Relaxed structures from a DFT study of a free-standing 0.76 nm thick (110) film of Cu (Fm-3m); 6 atomic layers, with 5.5 O atoms/nm² adsorbed in an ordered layer on the top face

They can include metastable forms, forms that only their symmetry keeps from distorting, and reference structures, such as a clean host or a free molecule. Many lattices were held, and may come from another functional.

A film (12 Cu and 1 O atoms), relaxed in PBEsol:
13
Lattice="2.5284 3.5756 0 -2.5284 3.5756 0 0 0 21.3" pbc="T T F"
Cu -1.166 1.794 7.629
Cu -1.166 5.38 7.657
Cu -2.433 3.588 8.777
Cu 0.088 3.586 8.777
Cu -1.186 1.801 10.066
Cu -1.185 5.39 10.115
Cu -2.449 3.602 11.33
Cu 0.064 3.598 11.33
Cu -1.198 1.8 12.549
Cu -1.196 5.335 12.675
Cu -2.407 3.595 13.824
Cu 0.006 3.588 13.825
O 1.332 2.54 14.555

A film (12 Cu and 1 O atoms), relaxed in PBEsol:
13
Lattice="2.5284 3.5756 0 -2.5284 3.5756 0 0 0 21.3" pbc="T T F"
Cu -1.272 1.836 7.576
Cu 1.257 1.827 7.601
Cu -0.017 0.042 8.721
Cu -0.011 3.618 8.723
Cu 1.233 5.4 10.01
Cu 1.233 1.811 10.057
Cu -0.036 3.596 11.273
Cu 2.479 3.597 11.27
Cu 1.212 5.393 12.49
Cu 1.211 1.857 12.613
Cu 0.002 3.6 13.763
Cu 2.414 3.599 13.761
O -1.322 4.65 14.492

A film (12 Cu and 1 O atoms), relaxed in r2SCAN:
13
Lattice="2.5284 3.5756 0 -2.5284 3.5756 0 0 0 21.3" pbc="T T F"
Cu -1.17 5.289 7.624
Cu -1.17 1.707 7.653
Cu -2.431 3.498 8.783
Cu 0.09 3.498 8.783
Cu -1.17 1.696 10.128
Cu -1.17 5.285 10.076
Cu -2.426 3.485 11.351
Cu 0.085 3.485 11.351
Cu -1.17 5.283 12.57
Cu -1.17 1.745 12.704
Cu -2.37 3.488 13.863
Cu 0.03 3.488 13.863
O 1.358 4.541 14.585

A film (12 Cu and 1 O atoms), relaxed in PBEsol:
13
Lattice="2.5284 3.5756 0 -2.5284 3.5756 0 0 0 21.3" pbc="T T F"
Cu -1.222 1.79 7.604
Cu -1.233 5.365 7.604
Cu -2.492 3.569 8.731
Cu 0.036 3.587 8.731
Cu -1.217 1.79 10.041
Cu -1.239 5.365 10.041
Cu -2.492 3.559 11.26
Cu 0.036 3.596 11.26
Cu -1.252 1.79 12.566
Cu -1.204 5.365 12.566
Cu -2.492 3.552 13.731
Cu 0.036 3.603 13.731
O 0.036 1.79 14.232

A film (12 Cu and 1 O atoms), relaxed in r2SCAN:
13
Lattice="2.5284 3.5756 0 -2.5284 3.5756 0 0 0 21.3" pbc="T T F"
Cu -1.225 1.79 7.582
Cu -1.231 5.365 7.582
Cu -2.492 3.572 8.717
Cu 0.036 3.583 8.717
Cu -1.218 1.79 10.032
Cu -1.237 5.365 10.032
Cu -2.492 3.56 11.265
Cu 0.036 3.595 11.265
Cu -1.251 1.79 12.574
Cu -1.204 5.365 12.574
Cu -2.492 3.547 13.754
Cu 0.036 3.608 13.754
O 0.036 1.79 14.249
